Relaxed structures from a DFT study of the Σ61 (650)[001] symmetric tilt grain boundary in fcc Ir

They can include metastable forms and reference structures, such as a clean host or a free molecule. Learned potentials proposed many of the starting structures, and made any amorphous part.

The cleaved cell (Ir194), relaxed in r2SCAN under constraints:
194
Lattice="7.69 0 0 -1.9225 15.0151 0 0 0 37.3666" pbc="T T F"
Ir 2.846 3.941 6.372
Ir 2.879 1.371 6.572
Ir 0.95 13.709 6.744
Ir 0.96 10.955 6.953
Ir 0.955 8.235 7.222
Ir 0.995 5.508 7.484
Ir 0.962 2.842 7.683
Ir 4.777 2.814 7.72
Ir 0.973 0.121 7.885
Ir 4.777 0.143 7.882
Ir -0.934 12.443 8.061
Ir 2.839 12.458 8.061
Ir -0.928 9.698 8.295
Ir 2.845 9.706 8.295
Ir 2.855 7.017 8.601
Ir 6.769 6.963 8.604
Ir 6.707 4.28 8.822
Ir 2.927 4.368 8.86
Ir 6.724 1.588 8.996
Ir 2.871 1.636 9.163
Ir 4.798 13.907 9.2
Ir 0.953 13.935 9.333
Ir 4.799 11.191 9.379
Ir 0.958 11.211 9.519
Ir 4.8 8.49 9.653
Ir 0.954 8.464 9.803
Ir 4.804 5.811 10.015
Ir 0.957 5.759 10.116
Ir 0.941 3.084 10.369
Ir 4.808 3.126 10.363
Ir 0.957 0.39 10.56
Ir 4.795 0.403 10.566
Ir -0.967 12.687 10.73
Ir 2.876 12.696 10.73
Ir -0.965 9.957 10.949
Ir 2.878 9.961 10.949
Ir 6.722 7.242 11.285
Ir 2.885 7.256 11.292
Ir 2.88 4.57 11.583
Ir 6.726 4.56 11.596
Ir 2.868 1.881 11.812
Ir 6.73 1.868 11.807
Ir 4.797 14.171 11.949
Ir 0.958 14.177 11.978
Ir 0.959 11.441 12.149
Ir 4.802 11.444 12.124
Ir 0.957 8.718 12.436
Ir 4.802 8.72 12.403
Ir 0.959 6.01 12.799
Ir 4.798 6.016 12.794
Ir 0.961 3.337 13.089
Ir 4.796 3.34 13.082
Ir 4.801 0.646 13.248
Ir 0.958 0.636 13.251
Ir -0.965 12.935 13.387
Ir 2.878 12.94 13.385
Ir -0.965 10.207 13.587
Ir 2.879 10.198 13.588
Ir 2.878 7.503 13.971
Ir 6.724 7.507 13.952
Ir 2.878 4.808 14.383
Ir 6.721 4.806 14.397
Ir 2.877 2.101 14.576
Ir 6.724 2.102 14.576
Ir 0.954 14.397 14.665
Ir 4.805 14.398 14.666
Ir 0.967 11.673 14.788
Ir 4.793 11.67 14.789
Ir 0.955 8.968 15.092
Ir 4.806 8.967 15.072
Ir 0.952 6.276 15.544
Ir 4.805 6.274 15.549
Ir 0.963 3.6 15.882
Ir 4.788 3.593 15.878
Ir 0.956 0.872 15.989
Ir 4.804 0.873 15.988
Ir -0.965 13.157 16.058
Ir 2.881 13.154 16.064
Ir -0.958 10.42 16.226
Ir 2.878 10.426 16.222
Ir -0.967 7.738 16.688
Ir 2.88 7.734 16.659
Ir 6.711 5.077 17.146
Ir 2.882 5.085 17.155
Ir 2.879 2.357 17.32
Ir 6.724 2.362 17.318
Ir 0.96 14.64 17.364
Ir 4.804 14.64 17.365
Ir 0.952 11.892 17.454
Ir 4.809 11.897 17.453
Ir 4.834 9.237 17.691
Ir 0.932 9.207 17.759
Ir 0.937 6.55 18.268
Ir 4.795 6.573 18.312
Ir 0.958 1.056 18.699
Ir 4.805 1.061 18.698
Ir 0.948 3.854 18.673
Ir 4.806 3.864 18.677
Ir -0.957 13.348 18.722
Ir 2.883 13.35 18.724
Ir -0.965 10.643 18.83
Ir 2.878 10.633 18.823
Ir 6.731 5.37 20.026
Ir 1.783 8.213 20
Ir 4.171 8.53 20.003
Ir 2.882 2.482 20.058
Ir 6.726 2.469 20.057
Ir 2.874 5.325 20.104
Ir 0.965 12.042 20.064
Ir 4.813 12.046 20.065
Ir 4.807 14.745 20.062
Ir 0.962 14.758 20.061
Ir -0.929 8.115 20.745
Ir -0.944 10.736 21.32
Ir 2.893 10.673 21.31
Ir 0.961 1.078 21.419
Ir 4.808 1.06 21.419
Ir -0.954 13.377 21.395
Ir 2.887 13.358 21.397
Ir 0.952 3.845 21.457
Ir 4.812 3.853 21.452
Ir 0.953 6.539 21.819
Ir 4.809 6.565 21.757
Ir 0.953 9.191 22.296
Ir 4.854 9.213 22.357
Ir 0.972 11.904 22.679
Ir 4.812 11.908 22.68
Ir 2.887 2.361 22.8
Ir 6.726 2.36 22.796
Ir 0.966 14.642 22.759
Ir 4.808 14.644 22.76
Ir 2.896 5.09 22.944
Ir 6.724 5.054 22.99
Ir -0.951 7.739 23.462
Ir 2.892 7.749 23.468
Ir -0.951 10.442 23.903
Ir 2.893 10.426 23.888
Ir 0.969 0.871 24.136
Ir 4.805 0.873 24.139
Ir -0.956 13.165 24.067
Ir 2.891 13.159 24.064
Ir 0.959 3.587 24.252
Ir 4.811 3.583 24.256
Ir 0.975 6.266 24.547
Ir 4.806 6.265 24.546
Ir 0.97 8.97 25.004
Ir 4.813 8.967 25.015
Ir 0.97 11.676 25.34
Ir 4.814 11.677 25.342
Ir 2.884 2.104 25.542
Ir 6.734 2.105 25.547
Ir 0.966 14.404 25.462
Ir 4.811 14.404 25.46
Ir 2.889 4.81 25.719
Ir 6.732 4.811 25.727
Ir -0.954 7.498 26.127
Ir 2.891 7.494 26.152
Ir -0.938 10.217 26.517
Ir 2.878 10.208 26.509
Ir -0.957 12.942 26.722
Ir 2.89 12.942 26.719
Ir 4.809 0.645 26.835
Ir 0.969 0.652 26.834
Ir 0.979 3.348 26.982
Ir 4.805 3.339 26.982
Ir 0.968 6.044 27.27
Ir 4.804 6.005 27.255
Ir 4.82 8.69 27.635
Ir 0.963 8.746 27.743
Ir 4.81 11.445 27.946
Ir 0.973 11.434 28.089
Ir 4.816 14.201 28.098
Ir 6.735 1.88 28.21
Ir 0.962 14.149 28.241
Ir 2.894 1.839 28.358
Ir 6.723 4.573 28.431
Ir 2.906 4.514 28.561
Ir 2.867 7.184 28.87
Ir 6.761 7.245 28.862
Ir 2.933 9.915 29.143
Ir -0.998 9.927 29.151
Ir -0.998 12.683 29.387
Ir 2.933 12.696 29.384
Ir 0.942 0.407 29.519
Ir 4.838 0.387 29.523
Ir 0.96 3.071 29.681
Ir 4.819 3.068 29.675
Ir 0.943 5.69 29.869
Ir 4.859 5.759 29.934
Ir 4.806 8.426 30.196
Ir 4.807 11.198 30.5
Ir 4.819 13.979 30.681
Ir 6.729 1.669 30.816
Ir 6.737 4.283 30.995

The cleaved cell (Ir194, net moment 5.4 μB), relaxed in r2SCAN under constraints:
194
Lattice="7.69 0 0 -1.9225 15.0151 0 0 0 37.3666" pbc="T T F"
Ir 0.956 5.455 6.952
Ir 4.802 2.798 7.178
Ir 0.959 2.862 7.152
Ir 0.959 0.178 7.334
Ir 4.803 0.17 7.345
Ir -0.968 12.444 7.507
Ir 2.884 12.484 7.505
Ir -0.962 9.711 7.74
Ir 2.876 9.697 7.739
Ir 2.834 6.972 8.024
Ir 6.768 6.969 8.024
Ir 2.926 4.301 8.223
Ir 6.681 4.3 8.22
Ir 2.867 1.594 8.426
Ir 6.737 1.59 8.424
Ir 0.947 13.902 8.578
Ir 4.814 13.911 8.584
Ir 0.966 11.195 8.759
Ir 4.797 11.178 8.765
Ir 4.804 8.437 9.013
Ir 0.958 8.488 9.059
Ir 4.802 5.786 9.395
Ir 0.958 5.776 9.484
Ir 4.801 3.112 9.745
Ir 0.955 3.088 9.762
Ir 0.957 0.396 9.938
Ir 4.799 0.403 9.942
Ir -0.968 12.692 10.092
Ir 2.881 12.7 10.088
Ir -0.961 9.965 10.314
Ir 2.875 9.967 10.314
Ir 2.883 7.259 10.678
Ir 6.718 7.257 10.673
Ir 2.883 4.573 10.991
Ir 6.718 4.573 10.99
Ir 2.873 1.879 11.203
Ir 6.73 1.881 11.206
Ir 0.959 14.177 11.351
Ir 4.8 14.176 11.352
Ir 0.957 11.444 11.518
Ir 4.8 11.445 11.514
Ir 0.955 8.721 11.806
Ir 4.802 8.717 11.779
Ir 0.954 6.015 12.164
Ir 4.801 6.01 12.181
Ir 4.801 3.331 12.45
Ir 0.955 3.332 12.453
Ir 0.958 0.626 12.609
Ir 4.802 0.637 12.606
Ir -0.965 12.924 12.738
Ir 2.881 12.929 12.735
Ir -0.967 10.204 12.941
Ir 2.88 10.196 12.942
Ir 2.878 7.503 13.339
Ir 6.724 7.507 13.32
Ir 2.878 4.808 13.751
Ir 6.721 4.806 13.765
Ir 2.877 2.101 13.944
Ir 6.724 2.102 13.944
Ir 0.954 14.397 14.033
Ir 4.805 14.398 14.035
Ir 0.967 11.673 14.156
Ir 4.793 11.67 14.157
Ir 4.806 8.967 14.44
Ir 0.955 8.968 14.46
Ir 0.952 6.276 14.912
Ir 4.805 6.274 14.917
Ir 4.788 3.593 15.246
Ir 0.963 3.6 15.25
Ir 0.956 0.872 15.357
Ir 4.804 0.873 15.356
Ir -0.965 13.157 15.426
Ir 2.881 13.154 15.432
Ir -0.958 10.42 15.594
Ir 2.878 10.426 15.59
Ir 2.88 7.734 16.027
Ir -0.967 7.738 16.056
Ir 2.882 5.085 16.523
Ir 6.711 5.077 16.514
Ir 2.879 2.357 16.688
Ir 6.724 2.362 16.686
Ir 0.96 14.64 16.732
Ir 4.804 14.64 16.733
Ir 0.952 11.892 16.822
Ir 4.809 11.897 16.821
Ir 0.932 9.207 17.127
Ir 4.834 9.237 17.059
Ir 0.937 6.55 17.636
Ir 4.795 6.573 17.68
Ir 0.948 3.854 18.041
Ir 4.806 3.864 18.045
Ir 0.958 1.056 18.067
Ir 4.805 1.061 18.066
Ir -0.957 13.348 18.09
Ir 2.883 13.35 18.092
Ir -0.965 10.643 18.198
Ir 2.878 10.633 18.191
Ir 2.882 2.482 19.426
Ir 6.726 2.469 19.425
Ir 6.731 5.37 19.394
Ir 1.783 8.213 19.368
Ir 4.171 8.53 19.371
Ir 0.965 12.042 19.432
Ir 4.813 12.046 19.433
Ir 4.807 14.745 19.43
Ir 0.962 14.758 19.429
Ir 2.874 5.325 19.472
Ir -0.929 8.115 20.113
Ir -0.944 10.736 20.688
Ir 2.893 10.673 20.678
Ir 0.961 1.078 20.787
Ir 4.808 1.06 20.787
Ir 0.952 3.845 20.826
Ir 4.812 3.853 20.82
Ir -0.954 13.377 20.763
Ir 2.887 13.358 20.765
Ir 4.809 6.565 21.125
Ir 0.953 6.539 21.187
Ir 0.953 9.191 21.664
Ir 4.854 9.213 21.725
Ir 0.972 11.904 22.047
Ir 4.812 11.908 22.048
Ir 0.966 14.642 22.127
Ir 4.808 14.644 22.128
Ir 2.887 2.361 22.168
Ir 6.726 2.36 22.164
Ir 2.896 5.09 22.312
Ir 6.724 5.054 22.358
Ir -0.951 7.739 22.83
Ir 2.892 7.749 22.836
Ir -0.951 10.442 23.271
Ir 2.893 10.426 23.256
Ir -0.956 13.165 23.435
Ir 2.891 13.159 23.432
Ir 0.969 0.871 23.504
Ir 4.805 0.873 23.507
Ir 0.959 3.587 23.62
Ir 4.811 3.583 23.624
Ir 0.975 6.266 23.915
Ir 4.806 6.265 23.914
Ir 0.97 8.97 24.372
Ir 4.813 8.967 24.383
Ir 0.97 11.676 24.709
Ir 4.814 11.677 24.71
Ir 0.966 14.404 24.83
Ir 4.811 14.404 24.828
Ir 2.884 2.104 24.91
Ir 6.734 2.105 24.915
Ir 2.889 4.81 25.087
Ir 6.732 4.811 25.095
Ir -0.953 7.483 25.502
Ir 2.889 7.485 25.517
Ir -0.954 10.205 25.892
Ir 2.891 10.199 25.885
Ir -0.956 12.935 26.089
Ir 2.891 12.937 26.085
Ir 0.964 0.649 26.206
Ir 4.813 0.649 26.203
Ir 0.968 3.357 26.36
Ir 4.808 3.356 26.36
Ir 0.965 6.037 26.632
Ir 4.814 6.037 26.63
Ir 0.961 8.732 27.012
Ir 4.818 8.733 27.021
Ir 0.969 11.454 27.334
Ir 4.812 11.454 27.336
Ir 0.968 14.186 27.49
Ir 4.811 14.188 27.49
Ir 2.886 1.877 27.611
Ir 6.733 1.878 27.614
Ir 2.889 4.57 27.847
Ir 6.735 4.574 27.843
Ir 2.89 7.233 28.242
Ir 6.736 7.237 28.265
Ir -0.953 9.935 28.633
Ir 2.891 9.939 28.621
Ir 2.894 12.682 28.848
Ir -0.952 12.68 28.856
Ir 0.967 0.372 28.972
Ir 4.811 0.372 28.968
Ir 0.965 3.068 29.15
Ir 4.812 3.067 29.15
Ir 0.967 5.752 29.332
Ir 4.811 5.754 29.329
Ir 0.975 8.445 29.598
Ir 4.807 8.442 29.602
Ir 0.971 11.198 29.903
Ir 4.811 11.198 29.902
Ir 0.968 13.977 30.085
Ir 4.813 13.978 30.085
Ir 2.891 1.651 30.222
Ir 6.736 1.651 30.222
Ir 2.889 4.279 30.414
Ir 6.732 4.278 30.412
